Relaxed surfaces of Nb3Mo5 (P4/mmm)

Miller indices refer to the conventional cell with roughly a = 3.2 Å, c = 12.8 Å. A slab's termination, or an adsorbate's site, needn't be the most stable one. Unless it was free, the lattice is the bulk crystal's, which may come from another functional.

A (104) slab (25 Mo and 15 Nb atoms), relaxed in r2SCAN:
40
Lattice="3.1981 0 0 0 18.1321 0 0 0 23.9247" pbc="T T F"
Nb 1.599 9.061 7.438
Nb 0 15.862 7.448
Mo 0 2.196 7.513
Nb 1.599 4.574 7.463
Mo 0 6.866 7.472
Mo 1.599 13.557 7.538
Mo 1.599 0.066 7.566
Mo 0 11.389 7.573
Nb 1.599 2.303 9.708
Mo 0 4.578 9.662
Nb 1.599 6.829 9.687
Mo 0 9.111 9.716
Mo 1.599 11.306 9.676
Nb 0 13.625 9.705
Mo 1.599 15.913 9.705
Mo 0 18.101 9.672
Nb 1.599 4.567 11.948
Mo 1.599 9.068 11.939
Mo 0 15.853 11.93
Nb 1.599 0.027 11.976
Mo 0 2.297 11.962
Mo 0 6.874 11.994
Nb 0 11.363 11.962
Mo 1.599 13.658 11.985
Nb 1.599 2.291 14.217
Mo 1.599 6.813 14.22
Nb 0 9.102 14.22
Mo 1.599 11.42 14.248
Mo 0 13.615 14.209
Nb 1.599 15.898 14.237
Mo 0 0.016 14.262
Mo 0 4.625 14.253
Mo 0 2.398 16.412
Mo 1.599 4.528 16.359
Mo 1.599 9.169 16.386
Mo 0 11.338 16.352
Nb 1.599 0.021 16.462
Nb 0 6.864 16.477
Nb 1.599 13.666 16.487
Mo 0 15.861 16.452

A (214) slab (40 Mo and 24 Nb atoms), relaxed in r2SCAN:
64
Lattice="7.1512 0 0 2.8605 14.0661 0 0 0 23.9716" pbc="T T F"
Nb 7.786 9.323 7.546
Nb 4.233 0.528 7.56
Mo 6.415 2.39 7.621
Mo 1.379 3.974 7.638
Nb 3.556 5.795 7.551
Mo 5.697 7.536 7.559
Mo 2.836 11.229 7.613
Mo 4.936 12.768 7.637
Nb 1.413 1.136 8.691
Mo 3.546 2.933 8.728
Mo 5.715 4.609 8.748
Nb 7.862 6.424 8.694
Mo 2.837 8.169 8.679
Nb 4.984 9.917 8.689
Mo 7.114 11.742 8.73
Mo 9.27 13.415 8.748
Nb 5.741 1.758 10.017
Mo 0.739 3.546 10.025
Mo 2.89 5.241 10.02
Nb 5.021 7.035 10.001
Mo 7.161 8.784 9.994
Nb 2.158 10.539 10.014
Mo 4.3 12.349 10.026
Mo 6.448 14.037 10.026
Mo 0.715 0.534 11.338
Nb 2.861 2.329 11.315
Mo 5.013 4.122 11.311
Mo 7.163 5.795 11.337
Nb 2.153 7.61 11.304
Mo 4.29 9.357 11.315
Nb 6.429 11.112 11.336
Mo 8.578 12.929 11.314
Mo 2.145 4.701 12.633
Nb 6.443 8.19 12.635
Mo 5.709 13.506 12.634
Mo 4.999 1.114 12.661
Nb 7.15 2.906 12.657
Mo 4.295 6.372 12.658
Mo 8.582 9.944 12.657
Nb 3.568 11.692 12.668
Mo 2.121 1.689 13.947
Mo 6.424 5.264 13.946
Mo 1.421 6.953 13.945
Nb 4.271 3.477 13.955
Nb 3.563 8.763 13.958
Mo 5.712 10.518 13.978
Nb 7.851 12.267 13.971
Mo 9.982 14.061 13.952
Mo 4.297 0.626 15.224
Mo 6.466 2.302 15.243
Mo 3.602 5.886 15.223
Mo 5.758 7.559 15.242
Nb 1.447 4.1 15.281
Nb 7.888 9.385 15.282
Mo 2.884 11.132 15.293
Nb 5.01 12.878 15.278
Mo 1.481 1.261 16.333
Mo 7.937 6.533 16.335
Mo 3.596 2.845 16.351
Nb 5.779 4.707 16.411
Mo 2.885 8.072 16.358
Nb 5.086 9.979 16.426
Mo 7.175 11.765 16.412
Nb 9.316 13.506 16.42

A (110) slab (25 Mo and 15 Nb atoms), relaxed in r2SCAN:
40
Lattice="4.5228 0 0 0 12.8501 0 0 0 23.8257" pbc="T T F"
Nb 0 0 7.402
Nb 2.261 4.828 7.404
Mo 0 6.425 7.423
Nb 2.261 8.022 7.404
Mo 2.261 1.662 7.518
Mo 0 3.141 7.507
Mo 0 9.709 7.507
Mo 2.261 11.189 7.518
Nb 2.261 0 9.648
Nb 0 4.825 9.638
Mo 2.261 6.425 9.622
Nb 0 8.025 9.638
Mo 0 1.638 9.658
Mo 2.261 3.168 9.653
Mo 2.261 9.682 9.653
Mo 0 11.213 9.658
Nb 0 0 11.913
Mo 2.261 1.643 11.913
Mo 0 3.165 11.913
Nb 2.261 4.827 11.913
Mo 0 6.425 11.913
Nb 2.261 8.023 11.913
Mo 0 9.685 11.913
Mo 2.261 11.207 11.913
Nb 2.261 0 14.177
Mo 0 1.638 14.168
Mo 2.261 3.168 14.173
Nb 0 4.825 14.188
Mo 2.261 6.425 14.204
Nb 0 8.025 14.188
Mo 2.261 9.682 14.173
Mo 0 11.213 14.168
Mo 2.261 1.662 16.308
Mo 0 3.141 16.319
Mo 0 9.709 16.319
Mo 2.261 11.189 16.308
Nb 0 0 16.424
Nb 2.261 4.828 16.421
Mo 0 6.425 16.402
Nb 2.261 8.022 16.421

A (310) slab (55 Mo and 33 Nb atoms), relaxed in r2SCAN:
88
Lattice="10.1134 0 0 0 12.8501 0 0 0 24.8934" pbc="T T F"
Nb 5.163 4.84 7.547
Mo 0.108 6.425 7.535
Nb 5.163 8.011 7.547
Nb 0.069 0 7.563
Mo 5.145 1.716 7.614
Mo 0.053 3.078 7.63
Mo 0.053 9.772 7.63
Mo 5.145 11.134 7.614
Nb 7.046 0 8.329
Nb 1.966 4.856 8.329
Nb 1.966 7.995 8.329
Mo 1.923 1.682 8.435
Mo 6.993 3.111 8.434
Mo 7.014 6.425 8.361
Mo 6.993 9.739 8.434
Mo 1.923 11.169 8.435
Nb 4.049 0 9.376
Mo 9.099 1.629 9.42
Mo 4.053 3.176 9.398
Nb 9.108 4.825 9.375
Mo 4.054 6.425 9.368
Nb 9.108 8.026 9.375
Mo 4.053 9.675 9.398
Mo 9.099 11.222 9.42
Nb 1.021 0 10.444
Mo 1.012 3.161 10.446
Nb 6.074 4.826 10.444
Mo 1.006 6.425 10.41
Nb 6.074 8.024 10.444
Mo 1.012 9.689 10.446
Mo 6.062 1.642 10.451
Mo 6.062 11.208 10.451
Nb 8.076 0 11.433
Mo 3.041 1.642 11.438
Mo 8.097 3.163 11.445
Nb 3.025 4.83 11.418
Mo 8.093 6.425 11.43
Nb 3.025 8.02 11.418
Mo 8.097 9.688 11.445
Mo 3.041 11.208 11.438
Nb 5.057 0 12.447
Mo 0 1.644 12.447
Mo 5.057 3.168 12.447
Nb 0 4.83 12.447
Mo 5.057 6.425 12.447
Nb 0 8.02 12.447
Mo 5.057 9.683 12.447
Mo 0 11.206 12.447
Mo 2.017 3.163 13.448
Mo 2.017 9.688 13.448
Nb 2.037 0 13.46
Mo 7.072 1.642 13.455
Nb 7.088 4.83 13.475
Mo 2.02 6.425 13.463
Nb 7.088 8.02 13.475
Mo 7.072 11.208 13.455
Nb 9.092 0 14.449
Mo 4.052 1.642 14.443
Mo 9.101 3.161 14.448
Nb 4.039 4.826 14.449
Nb 4.039 8.024 14.449
Mo 9.101 9.689 14.448
Mo 4.052 11.208 14.443
Mo 9.107 6.425 14.483
Nb 6.065 0 15.517
Mo 1.014 1.629 15.473
Mo 6.061 3.176 15.495
Nb 1.005 4.825 15.518
Mo 6.059 6.425 15.525
Nb 1.005 8.026 15.518
Mo 6.061 9.675 15.495
Mo 1.014 11.222 15.473
Mo 8.191 1.682 16.458
Mo 3.12 3.111 16.459
Mo 3.1 6.425 16.532
Mo 3.12 9.739 16.459
Mo 8.191 11.169 16.458
Nb 3.067 0 16.564
Nb 8.148 4.856 16.565
Nb 8.148 7.995 16.565
Nb 10.044 0 17.33
Mo 4.969 1.716 17.279
Mo 10.06 3.078 17.263
Nb 4.95 4.84 17.346
Nb 4.95 8.011 17.346
Mo 10.06 9.772 17.263
Mo 4.969 11.134 17.279
Mo 10.005 6.425 17.359

A (118) slab (40 Mo and 24 Nb atoms), relaxed in r2SCAN:
64
Lattice="4.5228 0 0 0 22.1906 0 0 0 24.0377" pbc="T T F"
Nb 0 10.125 7.546
Mo 0 1.716 7.618
Nb 0 4.577 7.564
Mo 0 7.448 7.575
Mo 0 15.653 7.64
Nb 0 18.418 7.577
Mo 0 12.928 7.691
Mo 0 21.205 7.688
Nb 2.261 2.749 8.713
Mo 2.261 5.568 8.706
Nb 2.261 8.35 8.703
Nb 2.261 16.633 8.739
Mo 2.261 22.106 8.733
Mo 2.261 11.135 8.779
Mo 2.261 13.822 8.751
Mo 2.261 19.432 8.809
Mo 0 3.751 10.005
Nb 0 6.527 10.001
Mo 0 12.038 10.029
Mo 0 20.329 10.037
Nb 0 0.958 10.058
Mo 0 9.328 10.06
Nb 0 14.846 10.064
Mo 0 17.632 10.088
Mo 2.261 1.883 11.344
Nb 2.261 4.663 11.315
Mo 2.261 10.178 11.315
Mo 2.261 18.477 11.343
Mo 2.261 7.47 11.373
Nb 2.261 12.976 11.356
Mo 2.261 15.776 11.406
Nb 2.261 21.282 11.386
Mo 0 8.325 12.632
Mo 0 0.027 12.694
Nb 0 2.819 12.652
Mo 0 5.624 12.694
Nb 0 11.125 12.681
Mo 0 13.923 12.723
Mo 0 16.631 12.665
Nb 0 19.438 12.723
Nb 2.261 0.952 13.98
Mo 2.261 3.772 14.001
Mo 2.261 6.469 13.95
Nb 2.261 9.255 13.974
Mo 2.261 12.063 14.009
Mo 2.261 14.773 13.978
Nb 2.261 17.574 14.037
Mo 2.261 20.35 14.033
Mo 0 4.669 15.229
Mo 0 1.995 15.304
Nb 0 7.468 15.299
Mo 0 10.279 15.287
Mo 0 12.966 15.259
Nb 0 15.751 15.334
Mo 0 18.533 15.332
Nb 0 21.352 15.325
Mo 2.261 2.896 16.349
Mo 2.261 11.173 16.346
Mo 2.261 0.194 16.42
Mo 2.261 8.448 16.398
Nb 2.261 5.683 16.461
Nb 2.261 13.976 16.492
Mo 2.261 16.653 16.463
Nb 2.261 19.524 16.474

A (213) slab (40 Mo and 24 Nb atoms), relaxed in r2SCAN with the first 24 atoms held:
64
Lattice="7.1512 0 0 -1.4302 13.5476 0 0 0 25.4338" pbc="T T F"
Mo 1.43 12.365 10.746
Mo 5.006 0.479 10.945
Nb 0 2.265 11.103
Mo 2.145 4.051 11.261
Mo 4.291 5.712 11.46
Nb -0.715 7.524 11.609
Mo 1.43 9.265 11.781
Nb 3.576 11.007 11.954
Mo 5.721 12.818 12.103
Mo 2.145 0.932 12.302
Nb 4.291 2.718 12.46
Mo 6.436 4.504 12.617
Mo 1.43 6.165 12.816
Nb 3.576 7.977 12.965
Mo 5.721 9.718 13.138
Nb 0.715 11.46 13.31
Mo 2.86 13.271 13.459
Mo 6.436 1.385 13.659
Nb 1.43 3.171 13.816
Mo 3.576 4.957 13.974
Mo 5.721 6.618 14.173
Nb 0.715 8.43 14.322
Mo 2.86 10.171 14.495
Nb 5.006 11.913 14.667
Mo 5.799 4.307 7.669
Nb 0.703 6.082 7.677
Mo 2.872 7.839 7.861
Nb 4.922 9.581 8.004
Mo -0.047 11.477 8.256
Mo 2.086 13.025 8.427
Nb 5.685 1.286 8.486
Mo 0.633 3.162 8.651
Mo 2.774 4.794 8.783
Nb 5.017 6.591 8.889
Mo -0.007 8.327 9.024
Nb 2.124 10.076 9.205
Mo 4.242 11.893 9.411
Mo 0.687 0.002 9.595
Nb 2.852 1.803 9.699
Mo 5.009 3.585 9.916
Mo 0.01 5.28 10.129
Nb 2.158 7.074 10.242
Mo 4.302 8.81 10.4
Nb -0.703 10.561 10.577
Mo 1.409 0.145 14.831
Mo 3.55 1.84 14.998
Nb 5.699 3.611 15.183
Mo 0.711 5.392 15.299
Mo 2.86 7.08 15.52
Nb 5.021 8.891 15.724
Mo 0.025 10.648 15.88
Nb 2.155 12.387 16.03
Mo 5.729 0.646 16.161
Mo 0.737 2.315 16.355
Nb 2.857 4.104 16.556
Mo 5.112 5.868 16.645
Mo 0.086 7.493 16.786
Nb 2.21 9.419 16.941
Mo 4.306 11.161 17.051
Nb -0.686 12.893 17.233
Mo 2.917 1.166 17.333
Mo 4.992 2.714 17.511
Nb 0.03 4.581 17.747
Mo 2.062 6.355 17.767

A (213) slab (40 Mo and 24 Nb atoms), relaxed in r2SCAN with the first 24 atoms held:
64
Lattice="7.1512 0 0 -1.4302 13.5476 0 0 0 25.4753" pbc="T T F"
Mo 2.86 7.906 10.782
Nb 5.006 9.648 10.954
Mo 0 11.459 11.103
Mo 2.145 13.121 11.302
Nb 5.721 1.359 11.46
Mo 0.715 3.145 11.617
Mo 2.86 4.806 11.817
Nb 5.006 6.618 11.966
Mo 0 8.359 12.138
Nb 2.145 10.101 12.311
Mo 4.291 11.912 12.46
Mo 0.715 0.026 12.659
Nb 2.86 1.812 12.816
Mo 5.006 3.598 12.974
Mo 0 5.259 13.173
Nb 2.145 7.071 13.322
Mo 4.291 8.812 13.495
Nb -0.715 10.554 13.667
Mo 1.43 12.365 13.816
Mo 5.006 0.479 14.015
Nb 0 2.265 14.173
Mo 2.145 4.051 14.331
Mo 4.291 5.712 14.53
Nb -0.715 7.524 14.679
Nb 0.041 0.001 7.602
Mo 2.152 1.76 7.783
Mo 4.25 3.327 7.951
Nb 6.413 5.162 8.043
Mo 1.405 6.909 8.225
Nb 3.499 8.685 8.381
Mo 5.681 10.58 8.58
Nb 4.263 0.387 8.712
Mo 0.634 12.188 8.692
Mo 6.414 2.198 8.93
Mo 1.43 3.882 9.11
Nb 3.568 5.691 9.244
Mo 5.69 7.428 9.394
Nb 0.686 9.173 9.567
Mo 2.811 10.992 9.759
Mo 4.997 12.672 9.939
Nb 1.461 0.909 10.122
Mo 3.607 2.692 10.282
Mo 5.743 4.38 10.448
Nb 0.722 6.169 10.6
Mo 1.425 9.26 14.878
Nb 3.565 11.003 15.029
Mo 5.699 12.792 15.185
Mo 2.121 0.931 15.318
Nb 4.282 2.724 15.558
Mo 6.459 4.535 15.674
Mo 1.488 6.19 15.861
Nb 3.605 8 16.074
Mo 5.738 9.744 16.24
Nb 0.711 11.473 16.401
Mo 2.843 13.291 16.523
Mo 6.516 1.378 16.658
Nb 1.461 3.222 16.879
Mo 3.659 5.038 16.876
Mo 5.741 6.582 17.017
Nb 0.801 8.48 17.261
Mo 2.893 10.269 17.419
Nb 4.992 11.963 17.616
Mo 1.459 0.274 17.664
Mo 3.432 1.787 17.828

A (116) slab (35 Mo and 21 Nb atoms), relaxed in r2SCAN:
56
Lattice="4.5228 0 0 0 18.6877 0 0 0 25.5841" pbc="T T F"
Mo 0 6.608 7.675
Nb 0 3.884 7.871
Mo 2.261 13.208 8.092
Mo 0 1.22 8.273
Nb 2.261 10.464 8.262
Mo 2.261 7.639 8.606
Nb 0 17.079 8.632
Mo 2.261 5.008 8.958
Mo 0 14.215 9.012
Nb 2.261 2.254 9.262
Mo 0 11.607 9.367
Nb 0 8.837 9.595
Mo 2.261 18.226 9.646
Nb 2.261 15.463 10.006
Mo 0 6.071 10.078
Mo 0 3.399 10.479
Mo 2.261 12.645 10.471
Nb 0 0.633 10.799
Mo 2.261 9.979 10.852
Nb 2.261 7.207 11.237
Mo 0 16.576 11.168
Mo 2.261 4.422 11.601
Nb 0 13.799 11.651
Mo 2.261 1.755 12.039
Mo 0 10.993 11.989
Mo 0 8.334 12.418
Nb 2.261 17.654 12.351
Nb 0 5.552 12.792
Mo 2.261 14.896 12.792
Mo 0 2.771 13.166
Nb 2.261 12.138 13.233
Mo 2.261 9.35 13.545
Mo 0 0.111 13.595
Nb 0 15.993 13.933
Mo 2.261 6.682 13.984
Nb 2.261 3.898 14.347
Mo 0 13.216 14.416
Mo 2.261 1.125 14.732
Nb 0 10.471 14.785
Mo 0 7.706 15.105
Mo 2.261 17.147 15.113
Mo 0 5.034 15.506
Nb 2.261 14.329 15.578
Mo 2.261 11.566 15.938
Nb 0 2.267 15.99
Mo 0 18.185 16.218
Nb 2.261 8.85 16.322
Mo 2.261 6.097 16.626
Mo 0 15.577 16.572
Mo 2.261 3.466 16.978
Nb 0 12.713 16.952
Nb 2.261 0.641 17.322
Mo 0 9.885 17.311
Mo 2.261 16.584 17.492
Nb 0 7.22 17.713
Mo 0 4.497 17.909

A (311) slab (55 Mo and 33 Nb atoms), relaxed in r2SCAN with the first 34 atoms held:
88
Lattice="10.1134 0 0 -3.034 12.8899 0 0 0 25.7414" pbc="T T F"
Nb 3.034 8.315 10.793
Mo 8.091 6.723 10.919
Nb 3.034 5.13 11.044
Mo 8.091 3.464 11.175
Mo 3.034 1.956 11.294
Nb 8.091 0.317 11.423
Mo 0 11.568 11.552
Mo 5.057 10.06 11.671
Nb 0 8.394 11.802
Mo 5.057 6.802 11.927
Nb 0 5.21 12.052
Mo 5.057 3.544 12.183
Mo 0 2.036 12.302
Nb 5.057 0.397 12.431
Mo 7.079 11.648 12.56
Mo 2.023 10.14 12.679
Nb 7.079 8.474 12.81
Mo 2.023 6.881 12.935
Nb 7.079 5.289 13.061
Mo 2.023 3.623 13.192
Mo 7.079 2.115 13.31
Nb 2.023 0.476 13.439
Mo 4.045 11.727 13.568
Mo -1.011 10.219 13.687
Nb 4.045 8.553 13.818
Mo -1.011 6.961 13.943
Nb 4.045 5.368 14.069
Mo 9.102 3.702 14.2
Mo 4.045 2.194 14.319
Nb 9.102 0.555 14.448
Mo 1.011 11.806 14.577
Mo 6.068 10.298 14.695
Nb 1.011 8.632 14.826
Mo 6.068 7.04 14.952
Nb 7.068 12.833 7.586
Mo 2.063 11.155 7.749
Mo 7.189 9.827 7.85
Nb 2.162 8.053 7.907
Mo 7.146 6.532 8.056
Nb 2.109 4.877 8.159
Nb 7.055 0.059 8.432
Mo 1.98 1.73 8.449
Mo 7.087 3.155 8.369
Mo -1.102 11.316 8.568
Nb -1.072 8.134 8.718
Mo 3.955 9.847 8.672
Mo 3.972 6.551 8.842
Nb -1.096 4.962 8.967
Mo 3.936 3.276 9.192
Mo 9.038 1.793 9.289
Nb 4.054 0.141 9.352
Mo 6.076 11.431 9.534
Mo 1.024 9.887 9.646
Nb 6.078 8.242 9.749
Mo 1.018 6.629 9.856
Nb 6.06 5.045 9.996
Mo 0.993 3.397 10.157
Mo 6.059 1.872 10.283
Nb 1.025 0.256 10.428
Mo 3.036 11.497 10.56
Mo -2.011 9.975 10.686
Nb 1.003 5.446 15.058
Mo 6.062 3.792 15.179
Mo 1.007 2.263 15.293
Nb 6.073 0.611 15.5
Mo -2.01 11.904 15.578
Mo 3.037 10.358 15.72
Nb -2.027 8.719 15.868
Mo 3.016 7.119 16.003
Nb 8.072 5.522 16.13
Mo 3.02 3.88 16.217
Mo 8.09 2.362 16.327
Nb 3.035 0.727 16.507
Mo 5.189 11.926 16.559
Mo 0.109 10.489 16.696
Nb 5.123 8.773 16.91
Mo 0.061 7.211 17.025
Nb 5.107 5.643 17.147
Mo 5.178 2.553 17.22
Mo 0.075 3.911 17.181
Nb 0.014 0.83 17.404
Mo 1.954 11.929 17.402
Mo 7.053 10.597 17.487
Nb 1.946 8.812 17.721
Mo 6.973 7.301 17.828
Mo 7.033 3.938 17.981
Nb 1.862 5.703 17.957
Mo 1.942 2.595 18.103

A (323) slab (60 Mo and 36 Nb atoms), relaxed in r2SCAN with the first 36 atoms held:
96
Lattice="11.531 0 0 1.774 13.1228 0 0 0 25.0754" pbc="T T F"
Nb 3.548 1.079 10.636
Mo 5.765 2.779 10.737
Mo 7.983 4.35 10.864
Nb 10.2 6.077 10.96
Mo 12.418 7.73 11.07
Nb 3.104 9.384 11.181
Mo 5.322 11.111 11.276
Mo 7.539 12.682 11.403
Nb 7.983 1.259 11.504
Mo 10.2 2.959 11.605
Mo 0.887 4.53 11.733
Nb 3.104 6.256 11.828
Mo 5.322 7.91 11.939
Nb 7.539 9.564 12.049
Mo 9.757 11.291 12.145
Mo 11.974 12.862 12.272
Nb 0.887 1.439 12.373
Mo 3.104 3.139 12.474
Mo 5.322 4.71 12.601
Nb 7.539 6.436 12.697
Mo 9.757 8.09 12.807
Nb 11.974 9.744 12.918
Mo 2.661 11.47 13.013
Mo 4.878 13.042 13.141
Nb 5.322 1.619 13.242
Mo 7.539 3.318 13.342
Mo 9.757 4.89 13.47
Nb 11.974 6.616 13.565
Mo 2.661 8.27 13.676
Nb 4.878 9.924 13.786
Mo 7.096 11.65 13.882
Mo 7.539 0.099 14.009
Nb 9.757 1.799 14.11
Mo 11.974 3.498 14.211
Mo 2.661 5.07 14.339
Nb 4.878 6.796 14.434
Mo 1.934 3.581 7.629
Nb 3.97 5.257 7.64
Mo 6.328 6.918 7.764
Nb 8.425 8.597 7.872
Mo 10.714 10.372 8.064
Nb 1.758 0.507 8.155
Mo 12.877 11.857 8.164
Mo 3.962 2.25 8.27
Mo 6.157 3.793 8.389
Nb 8.423 5.497 8.379
Mo 10.595 7.167 8.495
Nb 1.304 8.802 8.587
Mo 3.477 10.57 8.777
Nb 6.2 0.672 8.89
Mo 5.721 12.118 8.897
Mo 8.378 2.449 9.098
Mo 10.57 3.975 9.184
Nb 1.305 5.703 9.203
Mo 3.532 7.357 9.295
Nb 5.752 9.029 9.392
Mo 7.949 10.756 9.549
Nb 10.611 0.919 9.719
Mo 10.171 12.324 9.679
Mo 1.325 2.603 9.874
Mo 3.559 4.2 10.04
Nb 5.783 5.911 10.096
Mo 7.993 7.559 10.208
Nb 10.222 9.223 10.32
Mo 12.438 10.928 10.453
Mo 3.098 12.525 10.551
Mo 7.09 8.448 14.539
Nb 9.289 10.099 14.644
Mo 11.521 11.792 14.738
Mo 0.426 0.267 14.831
Nb 2.641 1.957 14.973
Mo 4.875 3.654 15.034
Mo 7.098 5.25 15.206
Nb 9.342 6.966 15.364
Mo 11.56 8.621 15.439
Nb 2.248 10.257 15.551
Mo 4.438 12.019 15.611
Mo 4.91 0.468 15.729
Nb 7.115 2.167 15.893
Mo 9.394 3.881 15.884
Mo 11.574 5.395 15.989
Nb 2.228 7.168 16.17
Mo 4.495 8.826 16.264
Nb 6.662 10.528 16.386
Mo 8.912 12.227 16.382
Mo 9.379 0.63 16.506
Nb 11.538 2.37 16.693
Mo 2.27 4.046 16.682
Mo 4.472 5.594 16.811
Nb 6.66 7.411 16.923
Mo 8.781 9.106 16.972
Nb 11.086 10.702 17.091
Mo 1.759 12.434 17.122
Mo 2.097 0.829 17.233
Nb 4.475 2.594 17.425
Mo 6.483 4.279 17.455

A (323) slab (60 Mo and 36 Nb atoms), relaxed in r2SCAN with the first 36 atoms held:
96
Lattice="11.531 0 0 1.774 13.1228 0 0 0 25.1019" pbc="T T F"
Mo 3.548 10.571 10.636
Mo 5.765 12.143 10.763
Nb 6.209 0.719 10.864
Mo 8.426 2.419 10.965
Mo 10.644 3.99 11.093
Nb 1.33 5.717 11.188
Mo 3.548 7.371 11.299
Nb 5.765 9.025 11.409
Mo 7.983 10.751 11.504
Mo 10.2 12.322 11.632
Nb 10.644 0.899 11.733
Mo 1.33 2.599 11.834
Mo 3.548 4.17 11.961
Nb 5.765 5.897 12.057
Mo 7.983 7.551 12.167
Nb 10.2 9.205 12.278
Mo 12.418 10.931 12.373
Mo 3.104 12.502 12.5
Nb 3.548 1.079 12.601
Mo 5.765 2.779 12.702
Mo 7.983 4.35 12.83
Nb 10.2 6.077 12.925
Mo 12.418 7.73 13.036
Nb 3.104 9.384 13.146
Mo 5.322 11.111 13.242
Mo 7.539 12.682 13.369
Nb 7.983 1.259 13.47
Mo 10.2 2.959 13.571
Mo 0.887 4.53 13.698
Nb 3.104 6.256 13.794
Mo 5.322 7.91 13.904
Nb 7.539 9.564 14.015
Mo 9.757 11.291 14.11
Mo 11.974 12.862 14.238
Nb 0.887 1.439 14.339
Mo 3.104 3.139 14.44
Nb 1.827 13.095 7.599
Mo 2.295 1.646 7.75
Mo 4.451 3.191 7.848
Nb 6.666 4.924 7.887
Mo 8.934 6.53 8.006
Nb 11.089 8.222 8.098
Mo 1.828 10.048 8.236
Nb 4.427 0.14 8.291
Mo 3.945 11.596 8.299
Mo 6.599 1.875 8.483
Mo 8.82 3.392 8.596
Nb 11.076 5.103 8.596
Mo 1.712 6.8 8.72
Nb 3.949 8.472 8.791
Mo 6.157 10.224 8.991
Nb 8.824 0.326 9.079
Mo 8.382 11.738 9.123
Mo 11.059 2.03 9.246
Mo 1.773 3.619 9.363
Nb 3.967 5.373 9.43
Mo 6.186 7.018 9.524
Nb 8.395 8.665 9.626
Mo 10.59 10.377 9.773
Mo 12.836 11.982 9.889
Nb 1.796 0.556 10.024
Mo 4.012 2.251 10.14
Mo 6.217 3.849 10.239
Nb 8.449 5.536 10.331
Mo 10.657 7.193 10.431
Nb 1.337 8.857 10.541
Mo 5.314 4.719 14.521
Nb 7.521 6.425 14.66
Mo 9.745 8.084 14.77
Nb 11.954 9.735 14.868
Mo 2.652 11.433 14.967
Mo 4.864 13.037 15.046
Nb 5.334 1.603 15.226
Mo 7.577 3.328 15.298
Mo 9.801 4.896 15.414
Nb 11.997 6.61 15.589
Mo 2.672 8.28 15.675
Nb 4.899 9.919 15.775
Mo 7.088 11.665 15.842
Mo 7.623 0.09 15.907
Nb 9.774 1.837 16.09
Mo 11.994 3.537 16.071
Mo 2.747 5.062 16.21
Nb 4.911 6.831 16.394
Mo 7.153 8.489 16.479
Nb 9.318 10.167 16.611
Mo 11.562 11.864 16.589
Mo 0.484 0.28 16.705
Mo 4.908 3.756 16.838
Nb 2.676 2.012 16.901
Mo 7.001 5.262 16.919
Nb 9.331 7.056 17.102
Mo 11.448 8.735 17.199
Nb 2.179 10.345 17.328
Mo 4.455 12.119 17.357
Mo 4.694 0.425 17.477

A (221) slab (50 Mo and 30 Nb atoms), relaxed in r2SCAN with the first 30 atoms held:
80
Lattice="4.5228 0 0 2.2614 25.7996 0 0 0 25.8971" pbc="T T F"
Mo 4.523 18.805 10.909
Nb 2.261 20.396 11.049
Mo 4.523 22.06 11.196
Mo 2.261 23.567 11.328
Nb 4.523 25.205 11.472
Mo 4.523 1.043 11.616
Mo 2.261 2.55 11.749
Nb 4.523 4.215 11.895
Mo 2.261 5.806 12.035
Nb 4.523 7.397 12.175
Mo 2.261 9.061 12.322
Mo 4.523 10.568 12.454
Nb 2.261 12.206 12.599
Mo 4.523 13.844 12.743
Mo 2.261 15.351 12.875
Nb 4.523 17.015 13.022
Mo 2.261 18.606 13.162
Nb 4.523 20.197 13.302
Mo 2.261 21.862 13.448
Mo 4.523 23.369 13.581
Nb 2.261 25.007 13.725
Mo 2.261 0.845 13.869
Mo 4.523 2.352 14.002
Nb 2.261 4.016 14.148
Mo 4.523 5.607 14.288
Nb 2.261 7.198 14.428
Mo 4.523 8.863 14.575
Mo 2.261 10.37 14.707
Nb 4.523 12.008 14.851
Mo 2.261 13.645 14.995
Nb 4.523 4.75 7.574
Mo 2.261 6.307 7.616
Nb 4.523 7.847 7.719
Mo 2.261 9.535 7.933
Mo 4.522 10.987 8.077
Nb 2.261 12.642 8.105
Mo 4.523 14.267 8.363
Mo 2.261 15.744 8.487
Nb 4.522 17.411 8.539
Mo 2.261 19 8.703
Nb 4.522 20.581 8.825
Mo 2.261 22.25 9.066
Mo 4.523 23.73 9.202
Nb 2.261 25.415 9.254
Mo 2.262 1.248 9.469
Mo 4.523 2.753 9.554
Nb 2.261 4.377 9.576
Mo 4.522 6.012 9.767
Nb 2.261 7.611 9.912
Mo 4.522 9.262 10.07
Mo 2.261 10.786 10.209
Nb 4.522 12.415 10.348
Mo 2.261 14.041 10.497
Mo 4.522 15.565 10.63
Nb 2.261 17.213 10.765
Mo 4.523 15.164 15.128
Nb 2.262 16.809 15.285
Mo 4.523 18.399 15.443
Nb 2.262 19.992 15.562
Mo 4.523 21.641 15.697
Mo 2.262 23.166 15.827
Nb 4.523 24.801 15.976
Mo 4.523 0.634 16.107
Mo 2.262 2.178 16.284
Nb 4.523 3.821 16.384
Mo 2.261 5.43 16.5
Nb 4.523 7.007 16.639
Mo 2.261 8.707 16.708
Mo 4.523 10.179 16.834
Nb 2.262 11.827 17.093
Mo 4.523 13.472 17.127
Mo 2.262 14.953 17.272
Nb 4.524 16.599 17.512
Mo 2.261 18.192 17.639
Nb 4.523 19.77 17.797
Mo 2.262 21.441 17.833
Mo 4.523 22.907 17.965
Mo 2.262 0.39 18.188
Nb 2.262 24.546 18.176
Mo 4.522 1.781 18.275
